Relaxed surfaces of La2Pt2InPbGe2 (Immm)

Miller indices refer to the conventional cell with roughly a = 4.5 Å, b = 9.5 Å, c = 17.4 Å. A slab's termination, or an adsorbate's site, needn't be the most stable one. Unless it was free, the lattice is the bulk crystal's, which may come from another functional.

A (001) slab with H added as an adsorbate (8 Ge, 1 H, 4 In, 8 La, 4 Pb and 8 Pt atoms), relaxed in RPBE with the first 22 atoms held:
33
Lattice="9.1646 0 0 4.5823 9.6324 0 0 0 24.492" pbc="T T F"
La 9.116 2.465 7.288
La 9.213 7.168 7.288
Pb 2.291 0 7.644
Pb 6.873 0 7.572
In 2.442 4.823 7.956
In 6.722 4.809 7.956
Pt 2.238 2.394 9.362
Pt 6.961 2.375 9.428
Pt 6.926 7.238 9.362
Pt 11.368 7.257 9.428
Ge 4.568 3.399 9.837
Ge 4.597 6.233 9.837
La 4.672 0.093 10.225
Ge 9.198 3.409 10.224
Ge 9.131 6.224 10.224
La 13.657 9.54 10.225
Ge 2.258 1.407 11.768
La 6.783 4.723 11.767
La 2.381 4.909 11.767
Ge 6.907 8.225 11.768
Ge 6.888 1.417 12.155
Ge 11.441 8.215 12.155
Pt 4.478 2.429 12.589
Pt 9.241 2.415 12.649
Pt 4.687 7.204 12.589
Pt 9.088 7.217 12.649
In 8.722 0.002 14.085
In 9.607 9.63 14.085
Pb 4.582 4.816 14.44
Pb 9.165 4.816 14.363
La 2.355 2.178 14.756
La 6.81 7.455 14.756
H 2.292 0 15.566

A (001) slab with H added as an adsorbate (8 Ge, 1 H, 4 In, 8 La, 4 Pb and 8 Pt atoms), relaxed in RPBE with the first 22 atoms held:
33
Lattice="9.1646 0 0 4.5823 9.6324 0 0 0 24.492" pbc="T T F"
La 9.116 2.465 7.288
La 9.213 7.168 7.288
Pb 2.291 0 7.644
Pb 6.873 0 7.572
In 2.442 4.823 7.956
In 6.722 4.809 7.956
Pt 2.238 2.394 9.362
Pt 6.961 2.375 9.428
Pt 6.926 7.238 9.362
Pt 11.368 7.257 9.428
Ge 4.568 3.399 9.837
Ge 4.597 6.233 9.837
La 4.672 0.093 10.225
Ge 9.198 3.409 10.224
Ge 9.131 6.224 10.224
La 13.657 9.54 10.225
Ge 2.258 1.407 11.768
La 6.783 4.723 11.767
La 2.381 4.909 11.767
Ge 6.907 8.225 11.768
Ge 6.888 1.417 12.155
Ge 11.441 8.215 12.155
Pt 4.499 2.439 12.582
Pt 4.681 7.203 12.569
Pt 9.229 2.456 12.69
Pt 9.098 7.206 12.651
H 8.226 3.481 13.574
In 9.382 9.623 14.077
In 13.533 9.626 14.074
Pb 4.525 4.851 14.424
Pb 9.564 5.113 14.594
La 2.414 2.331 14.742
La 6.8 7.331 14.711

A (001) slab (8 Ge, 4 In, 8 La, 4 Pb and 8 Pt atoms), relaxed in RPBE with the first 22 atoms held:
32
Lattice="9.1646 0 0 4.5823 9.6324 0 0 0 24.492" pbc="T T F"
La 9.116 2.465 7.288
La 9.213 7.168 7.288
Pb 2.291 0 7.644
Pb 6.873 0 7.572
In 2.442 4.823 7.956
In 6.722 4.809 7.956
Pt 2.238 2.394 9.362
Pt 6.961 2.375 9.428
Pt 6.926 7.238 9.362
Pt 11.368 7.257 9.428
Ge 4.568 3.399 9.837
Ge 4.597 6.233 9.837
La 4.672 0.093 10.225
Ge 9.198 3.409 10.224
Ge 9.131 6.224 10.224
La 13.657 9.54 10.225
Ge 2.258 1.407 11.768
La 6.783 4.723 11.767
La 2.381 4.909 11.767
Ge 6.907 8.225 11.768
Ge 6.888 1.417 12.155
Ge 11.441 8.215 12.155
Pt 4.481 2.441 12.579
Pt 9.226 2.425 12.64
Pt 4.684 7.191 12.58
Pt 9.104 7.208 12.639
In 4.797 0.007 14.056
In 13.533 9.625 14.055
Pb 4.582 4.816 14.434
Pb 9.165 4.816 14.368
La 2.345 2.314 14.709
La 6.821 7.318 14.709
